Relaxed crystal structures

Mn2CrI6 (C2/m), relaxed in r2SCAN+rVV10:
{"group": "C2/m", "cell": {"a": 7.239, "b": 4.038, "c": 20.498, "beta": 92.1}, "sites": [["Mn", "4i", 0.3454, 0, 0.6672], ["Cr", "2a", 0, 0, 0], ["I", "4i", 0.0201, 0, 0.7482], ["I", "4i", 0.3292, 0, 0.4139], ["I", "4i", 0.3627, 0, 0.9196]]}

CrMnAs (P4/nmm), relaxed in r2SCAN+rVV10:
{"group": "P4/nmm", "origin": 1, "cell": {"a": 3.85, "c": 6.389}, "sites": [["Cr", "2a", 0, 0, 0], ["Mn", "2c", 0, 0.5, 0.3393], ["As", "2c", 0, 0.5, 0.7322]]}

Mn2NI (Pna21), relaxed in r2SCAN+rVV10:
{"group": "Pna2_1", "cell": {"a": 6.578, "b": 7.717, "c": 6.363}, "sites": [["N", "4a", 0.0534, 0.1264, 0], ["Mn", "4a", 0.0197, 0.0503, 0.2921], ["Mn", "4a", 0.3363, 0.2005, 0.9637], ["I", "4a", 0.4137, 0.1219, 0.5077]]}

CrMnSb (F-43m), relaxed in r2SCAN+rVV10:
{"group": "F-43m", "cell": {"a": 6.204}, "sites": [["Sb", "4a", 0, 0, 0], ["Mn", "4b", 0.5, 0.5, 0.5], ["Cr", "4c", 0.25, 0.25, 0.25]]}

Mn2PI (P-3m1), relaxed in r2SCAN+rVV10:
{"group": "P-3m1", "cell": {"a": 3.968, "c": 12.95}, "sites": [["Mn", "2d", "1/3", "2/3", 0.9347], ["Mn", "2c", 0, 0, 0.2288], ["P", "2d", "1/3", "2/3", 0.1224], ["I", "2d", "1/3", "2/3", 0.6352]]}

MnCrTeI (P-3m1), relaxed in r2SCAN+rVV10:
{"group": "P-3m1", "cell": {"a": 4.223, "c": 13.977}, "sites": [["Cr", "2d", "1/3", "2/3", 0.9505], ["Mn", "2c", 0, 0, 0.261], ["Te", "2d", "1/3", "2/3", 0.1465], ["I", "2d", "1/3", "2/3", 0.6233]]}

Mn2PI (P-3m1), relaxed in r2SCAN:
{"group": "P-3m1", "cell": {"a": 3.993, "c": 13.305}, "sites": [["Mn", "2d", "1/3", "2/3", 0.9361], ["Mn", "2c", 0, 0, 0.2242], ["P", "2d", "1/3", "2/3", 0.1193], ["I", "2d", "1/3", "2/3", 0.6434]]}
